Relaxed structures from a DFT study of the bcc Mo(110) / one sheet of graphene / bcc W(110) junction

They can include metastable forms and reference structures, such as a clean host or a free molecule. Learned potentials proposed many of the starting structures, and made any amorphous part.

The stack (C22Mo40W40), relaxed in r2SCAN+rVV10 under constraints:
102
Lattice="6.3909 0 0 0.232 8.865 0 0 0 36" pbc="T T F"
Mo 1.598 0 6.5
Mo 4.793 0 6.5
Mo 0.058 2.216 6.5
Mo 3.253 2.216 6.5
Mo 1.714 4.433 6.5
Mo 4.909 4.433 6.5
Mo 0.174 6.649 6.5
Mo 3.369 6.649 6.5
Mo 0 0 8.712
Mo 3.195 0 8.712
Mo 1.656 2.216 8.712
Mo 4.851 2.216 8.712
Mo 0.116 4.433 8.712
Mo 3.311 4.433 8.712
Mo 1.772 6.649 8.712
Mo 4.967 6.649 8.712
Mo 0.06 2.218 10.922
Mo 3.257 2.216 10.922
Mo 1.722 4.439 10.931
Mo 4.917 4.438 10.932
Mo 3.367 6.648 10.929
Mo 6.561 6.65 10.925
Mo 1.829 8.857 10.935
Mo 5.024 8.856 10.925
Mo 3.19 0.004 13.144
Mo 1.656 2.226 13.116
Mo 4.839 2.202 13.125
Mo 3.302 4.436 13.137
Mo 6.5 4.439 13.136
Mo 0.251 8.857 13.136
Mo 1.778 6.638 13.178
Mo 4.972 6.66 13.181
Mo 0.113 2.214 15.235
Mo 3.266 2.214 15.264
Mo 4.92 4.461 15.289
Mo 3.318 6.642 15.305
Mo 6.505 6.679 15.33
Mo 1.843 8.85 15.292
Mo 5.065 8.856 15.338
Mo 1.764 4.459 15.356
C 5.375 1.681 17.332
C 4.439 2.81 17.338
C 0.763 3.357 17.375
C 4.915 0.332 17.538
C 0.37 1.971 17.451
C 2.144 3.633 17.512
C 3.072 2.513 17.568
C 4.86 4.171 17.593
C 6.111 8.108 17.569
C 6.231 4.445 17.65
C 2.549 4.989 17.698
C 1.282 0.923 17.889
C 1.105 8.443 17.854
C 3.921 5.166 18.082
C 3.652 0.153 18.216
C 2.675 1.241 18.153
C 0.248 5.706 18.2
C 5.723 6.853 18.236
C 2.024 7.382 18.239
C 1.639 5.986 18.265
C 4.347 6.519 18.388
C 3.41 7.657 18.384
W 3.825 0.424 20.417
W 2.344 2.634 20.422
W 0.765 4.845 20.395
W 3.984 4.842 20.431
W 0.634 0.435 20.456
W 5.511 2.644 20.5
W 2.367 7.071 20.46
W 5.616 7.069 20.476
W 2.235 0.428 22.639
W 5.45 0.416 22.642
W 3.902 2.639 22.615
W 0.71 2.655 22.621
W 2.365 4.856 22.624
W 5.562 4.862 22.643
W 4.019 7.083 22.645
W 0.825 7.068 22.659
W 0.651 0.431 24.862
W 3.844 0.432 24.865
W 2.306 2.646 24.864
W 5.502 2.644 24.865
W 0.763 4.859 24.862
W 3.957 4.858 24.861
W 2.421 7.075 24.866
W 5.614 7.076 24.872
W 2.246 0.429 27.102
W 5.442 0.429 27.102
W 0.707 2.645 27.102
W 3.902 2.645 27.102
W 2.362 4.861 27.102
W 5.558 4.861 27.102
W 0.823 7.078 27.102
W 4.018 7.078 27.102
W 0.649 0.429 29.336
W 3.844 0.429 29.336
W 2.304 2.645 29.336
W 5.5 2.645 29.336
W 0.765 4.861 29.336
W 3.96 4.861 29.336
W 2.42 7.078 29.336
W 5.616 7.078 29.336

The stack (C22Mo40W40), relaxed in r2SCAN+rVV10 under constraints:
102
Lattice="6.3909 0 0 0.232 8.865 0 0 0 36" pbc="T T F"
Mo 1.598 0 6.5
Mo 4.793 0 6.5
Mo 0.058 2.216 6.5
Mo 3.253 2.216 6.5
Mo 1.714 4.433 6.5
Mo 4.909 4.433 6.5
Mo 0.174 6.649 6.5
Mo 3.369 6.649 6.5
Mo 0 0 8.712
Mo 3.195 0 8.712
Mo 1.656 2.216 8.712
Mo 4.851 2.216 8.712
Mo 0.116 4.433 8.712
Mo 3.311 4.433 8.712
Mo 1.772 6.649 8.712
Mo 4.967 6.649 8.712
Mo 1.595 0 10.922
Mo 0.059 2.225 10.925
Mo 3.254 2.223 10.935
Mo 1.717 4.432 10.929
Mo 4.913 4.431 10.925
Mo 3.361 6.641 10.93
Mo 6.557 6.643 10.932
Mo 5.023 8.863 10.922
Mo 0.012 0.013 13.125
Mo 1.661 2.211 13.144
Mo 4.832 2.223 13.136
Mo 1.781 6.644 13.137
Mo 4.974 6.642 13.136
Mo 3.427 8.853 13.116
Mo 3.305 4.442 13.178
Mo 6.502 4.42 13.181
Mo 4.738 0 15.235
Mo 1.585 0.001 15.264
Mo 3.24 2.23 15.291
Mo 6.409 2.224 15.339
Mo 1.766 4.438 15.306
Mo 4.97 4.4 15.33
Mo 6.553 6.619 15.289
Mo 3.319 6.621 15.356
C 5.87 0.532 17.332
C 0.648 8.269 17.338
C 4.324 7.721 17.375
C 4.484 0.242 17.451
C 6.329 1.881 17.538
C 2.943 7.446 17.511
C 5.366 2.97 17.57
C 5.247 6.633 17.649
C 0.227 6.908 17.594
C 2.014 8.566 17.568
C 2.538 6.089 17.692
C 3.573 1.29 17.893
C 3.983 2.635 17.859
C 1.167 5.912 18.081
C 2.179 0.971 18.154
C 1.203 2.061 18.216
C 3.063 3.697 18.238
C 5.754 4.225 18.236
C 4.838 5.372 18.198
C 3.448 5.092 18.262
C 1.677 3.421 18.382
C 0.74 4.559 18.387
W 1.029 1.789 20.416
W 1.102 6.236 20.43
W 4.321 6.233 20.394
W 2.742 8.443 20.421
W 4.22 1.779 20.455
W 2.72 4.007 20.46
W 5.862 4.009 20.476
W 5.966 8.434 20.498
W 2.619 1.785 22.638
W 5.795 1.797 22.641
W 1.067 3.995 22.644
W 2.721 6.222 22.623
W 5.914 6.216 22.643
W 1.184 8.439 22.614
W 4.376 8.424 22.62
W 4.261 4.01 22.658
W 1.01 1.781 24.865
W 4.203 1.782 24.861
W 2.665 4.002 24.866
W 5.863 4.002 24.872
W 1.128 6.22 24.861
W 4.322 6.219 24.862
W 2.78 8.432 24.863
W 5.975 8.434 24.864
W 2.607 1.785 27.102
W 5.802 1.785 27.102
W 1.067 4.001 27.102
W 4.262 4.001 27.102
W 2.723 6.217 27.102
W 5.918 6.217 27.102
W 1.183 8.433 27.102
W 4.378 8.433 27.102
W 1.009 1.785 29.336
W 4.204 1.785 29.336
W 2.665 4.001 29.336
W 5.86 4.001 29.336
W 1.125 6.217 29.336
W 4.32 6.217 29.336
W 2.781 8.433 29.336
W 5.976 8.433 29.336

The stack (C22Mo40W40), relaxed in r2SCAN+rVV10 under constraints:
102
Lattice="6.3909 0 0 0.232 8.865 0 0 0 36" pbc="T T F"
Mo 1.598 0 6.5
Mo 4.793 0 6.5
Mo 0.058 2.216 6.5
Mo 3.253 2.216 6.5
Mo 1.714 4.433 6.5
Mo 4.909 4.433 6.5
Mo 0.174 6.649 6.5
Mo 3.369 6.649 6.5
Mo 0 0 8.712
Mo 3.195 0 8.712
Mo 1.656 2.216 8.712
Mo 4.851 2.216 8.712
Mo 0.116 4.433 8.712
Mo 3.311 4.433 8.712
Mo 1.772 6.649 8.712
Mo 4.967 6.649 8.712
Mo 1.595 0.005 10.929
Mo 3.253 2.214 10.933
Mo 6.447 2.215 10.931
Mo 1.718 4.427 10.919
Mo 4.91 4.435 10.919
Mo 0.181 6.65 10.933
Mo 3.373 6.652 10.937
Mo 5.026 8.863 10.926
Mo 4.864 2.218 13.125
Mo 3.311 4.434 13.142
Mo 1.752 6.642 13.122
Mo 4.94 6.643 13.139
Mo 0.006 0.001 13.157
Mo 3.197 0.001 13.177
Mo 1.674 2.23 13.15
Mo 6.502 4.434 13.151
Mo 4.83 0.019 15.274
Mo 0.1 2.217 15.328
Mo 3.296 2.19 15.332
Mo 4.894 4.393 15.258
Mo 1.764 4.453 15.289
Mo 6.502 6.637 15.327
Mo 3.323 6.674 15.34
Mo 1.797 8.854 15.29
C 3.485 0.61 17.267
C 0.606 3.807 17.335
C 6.045 4.93 17.313
C 3.165 8.081 17.303
C 1.102 1.353 17.424
C 4.161 7.03 17.431
C 5.57 7.355 17.426
C 2.515 1.672 17.457
C 6.521 6.281 17.528
C 0.172 2.456 17.65
C 1.972 4.1 17.684
C 2.913 2.996 17.812
C 4.728 4.652 17.855
C 4.752 0.82 17.974
C 2.374 5.431 17.984
C 3.786 5.751 18.028
C 0.742 0.089 18.068
C 5.95 8.613 18.087
C 5.242 2.173 18.16
C 4.282 3.3 18.16
C 1.402 6.493 18.213
C 1.966 7.892 18.185
W 1.536 0.424 20.175
W 4.74 0.457 20.171
W 3.108 2.653 20.202
W 6.386 2.687 20.226
W 1.592 4.903 20.167
W 4.788 4.874 20.16
W 3.317 7.116 20.202
W 6.42 7.069 20.216
W 6.313 0.446 22.388
W 3.109 0.451 22.402
W 1.563 2.66 22.388
W 4.762 2.661 22.371
W 3.209 4.871 22.376
W 6.412 4.874 22.392
W 1.676 7.089 22.359
W 4.869 7.091 22.376
W 1.502 0.441 24.607
W 4.697 0.441 24.609
W 3.16 2.663 24.62
W 6.353 2.657 24.619
W 1.622 4.876 24.607
W 4.817 4.877 24.609
W 3.276 7.089 24.612
W 6.473 7.091 24.612
W 3.103 0.442 26.85
W 6.298 0.442 26.85
W 1.563 2.658 26.85
W 4.759 2.658 26.85
W 3.219 4.875 26.85
W 6.414 4.875 26.85
W 1.679 7.091 26.85
W 4.875 7.091 26.85
W 1.505 0.442 29.085
W 4.701 0.442 29.085
W 3.161 2.658 29.085
W 6.356 2.658 29.085
W 1.621 4.875 29.085
W 4.817 4.875 29.085
W 3.277 7.091 29.085
W 6.472 7.091 29.085

One of the parted halves (Mo40), relaxed in r2SCAN+rVV10 with the first 16 atoms held:
40
Lattice="6.3909 0 0 0.232 8.865 0 0 0 36" pbc="T T F"
Mo 1.598 0 6.5
Mo 4.793 0 6.5
Mo 0.058 2.216 6.5
Mo 3.253 2.216 6.5
Mo 1.714 4.433 6.5
Mo 4.909 4.433 6.5
Mo 0.174 6.649 6.5
Mo 3.369 6.649 6.5
Mo 0 0 8.712
Mo 3.195 0 8.712
Mo 1.656 2.216 8.712
Mo 4.851 2.216 8.712
Mo 0.116 4.433 8.712
Mo 3.311 4.433 8.712
Mo 1.772 6.649 8.712
Mo 4.967 6.649 8.712
Mo 1.598 0 10.929
Mo 4.793 0 10.929
Mo 0.058 2.216 10.929
Mo 3.253 2.216 10.929
Mo 1.714 4.432 10.929
Mo 4.909 4.433 10.929
Mo 0.174 6.649 10.929
Mo 3.37 6.649 10.929
Mo 0 0 13.156
Mo 3.196 0 13.156
Mo 1.656 2.217 13.156
Mo 4.851 2.216 13.156
Mo 0.116 4.432 13.156
Mo 3.312 4.433 13.156
Mo 1.771 6.649 13.156
Mo 4.967 6.649 13.156
Mo 1.598 0 15.263
Mo 4.794 0 15.263
Mo 0.058 2.216 15.264
Mo 3.253 2.216 15.263
Mo 1.714 4.432 15.263
Mo 4.91 4.433 15.264
Mo 3.368 6.649 15.263
Mo 6.564 6.649 15.263

One of the parted halves (C22W40), relaxed in r2SCAN+rVV10 with the first 16 atoms held:
62
Lattice="6.3909 0 0 0.232 8.865 0 0 0 36" pbc="T T F"
W 3.103 0.442 26.85
W 6.298 0.442 26.85
W 1.563 2.658 26.85
W 4.759 2.658 26.85
W 3.219 4.875 26.85
W 6.414 4.875 26.85
W 1.679 7.091 26.85
W 4.875 7.091 26.85
W 1.505 0.442 29.085
W 4.701 0.442 29.085
W 3.161 2.658 29.085
W 6.356 2.658 29.085
W 1.621 4.875 29.085
W 4.817 4.875 29.085
W 3.277 7.091 29.085
W 6.472 7.091 29.085
C 4.894 3.668 17.402
C 6.268 3.953 17.385
C 4.475 2.343 17.514
C 0.294 5.276 17.504
C 0.794 2.877 17.574
C 2.171 3.142 17.627
C 2.596 4.478 17.619
C 3.975 4.741 17.594
C 3.114 2.092 17.747
C 1.657 5.529 17.718
C 5.392 1.277 17.755
C 0.38 1.553 17.779
C 4.389 6.066 17.8
C 5.77 6.342 17.769
C 1.319 0.471 17.958
C 2.689 0.759 18.019
C 2.081 6.862 17.988
C 3.449 7.147 17.954
C 6.163 7.686 17.959
C 5.227 8.798 17.958
C 1.147 7.969 18.081
C 3.856 8.514 18.093
W 4.71 0.444 20.214
W 1.484 0.451 20.219
W 3.133 2.641 20.194
W 6.373 2.682 20.189
W 1.639 4.89 20.195
W 4.781 4.853 20.185
W 3.281 7.089 20.217
W 6.448 7.088 20.209
W 3.102 0.443 22.392
W 6.291 0.445 22.403
W 1.557 2.666 22.365
W 4.76 2.66 22.371
W 3.217 4.869 22.361
W 6.407 4.875 22.371
W 1.672 7.092 22.391
W 4.877 7.087 22.398
W 1.505 0.447 24.613
W 4.699 0.442 24.616
W 3.16 2.663 24.609
W 6.356 2.66 24.61
W 1.618 4.871 24.609
W 4.813 4.874 24.609
W 3.273 7.086 24.612
W 6.469 7.091 24.617

One of the parted halves (C22Mo40), relaxed in r2SCAN+rVV10 with the first 16 atoms held:
62
Lattice="6.3909 0 0 0.232 8.865 0 0 0 36" pbc="T T F"
Mo 1.598 0 6.5
Mo 4.793 0 6.5
Mo 0.058 2.216 6.5
Mo 3.253 2.216 6.5
Mo 1.714 4.433 6.5
Mo 4.909 4.433 6.5
Mo 0.174 6.649 6.5
Mo 3.369 6.649 6.5
Mo 0 0 8.712
Mo 3.195 0 8.712
Mo 1.656 2.216 8.712
Mo 4.851 2.216 8.712
Mo 0.116 4.433 8.712
Mo 3.311 4.433 8.712
Mo 1.772 6.649 8.712
Mo 4.967 6.649 8.712
Mo 1.603 0.003 10.925
Mo 4.8 0.005 10.923
Mo 0.058 2.215 10.932
Mo 3.253 2.215 10.93
Mo 1.707 4.425 10.923
Mo 4.904 4.427 10.925
Mo 0.174 6.647 10.918
Mo 3.37 6.647 10.934
Mo 6.497 4.433 13.133
Mo 1.775 6.649 13.112
Mo 4.965 6.643 13.112
Mo 0.241 8.859 13.132
Mo 3.205 0.046 13.175
Mo 1.653 2.205 13.168
Mo 4.853 2.222 13.169
Mo 3.301 4.381 13.176
Mo 3.371 6.647 15.224
Mo 6.446 2.214 15.293
Mo 1.636 4.441 15.253
Mo 4.915 4.469 15.291
Mo 0.175 6.645 15.287
Mo 1.824 8.822 15.291
Mo 5.104 8.849 15.253
Mo 3.255 2.208 15.648
C 4.106 4.876 17.542
C 1.785 5.683 17.486
C 3.165 5.957 17.515
C 5.88 6.488 17.539
C 0.846 6.764 17.54
C 3.563 7.295 17.515
C 4.942 7.569 17.48
C 2.621 8.375 17.533
C 5.118 0.044 17.591
C 0.098 0.325 17.639
C 2.807 0.861 17.628
C 4.181 1.121 17.644
C 2.314 3.266 17.646
C 3.688 3.526 17.636
C 6.397 4.062 17.634
C 1.378 4.344 17.591
C 5.47 5.134 17.576
C 1.255 8.118 17.57
C 0.513 1.662 17.727
C 1.891 1.932 17.724
C 4.605 2.456 17.727
C 5.983 2.725 17.727

One of the parted halves (W40), relaxed in r2SCAN+rVV10 with the first 16 atoms held:
40
Lattice="6.3909 0 0 0.232 8.865 0 0 0 36" pbc="T T F"
W 3.103 0.442 26.85
W 6.298 0.442 26.85
W 1.563 2.658 26.85
W 4.759 2.658 26.85
W 3.219 4.875 26.85
W 6.414 4.875 26.85
W 1.679 7.091 26.85
W 4.875 7.091 26.85
W 1.505 0.442 29.085
W 4.701 0.442 29.085
W 3.161 2.658 29.085
W 6.356 2.658 29.085
W 1.621 4.875 29.085
W 4.817 4.875 29.085
W 3.277 7.091 29.085
W 6.472 7.091 29.085
W 1.505 0.442 20.217
W 4.7 0.442 20.217
W 3.161 2.659 20.217
W 6.356 2.659 20.217
W 1.621 4.875 20.217
W 4.816 4.875 20.218
W 3.276 7.091 20.217
W 6.472 7.091 20.218
W 3.103 0.443 22.377
W 6.299 0.442 22.377
W 1.563 2.659 22.377
W 4.759 2.659 22.377
W 3.219 4.875 22.377
W 6.415 4.875 22.377
W 1.679 7.091 22.377
W 4.875 7.091 22.377
W 1.505 0.442 24.615
W 4.7 0.442 24.615
W 3.161 2.658 24.615
W 6.356 2.659 24.615
W 1.621 4.875 24.615
W 4.816 4.875 24.615
W 3.277 7.091 24.615
W 6.472 7.091 24.615
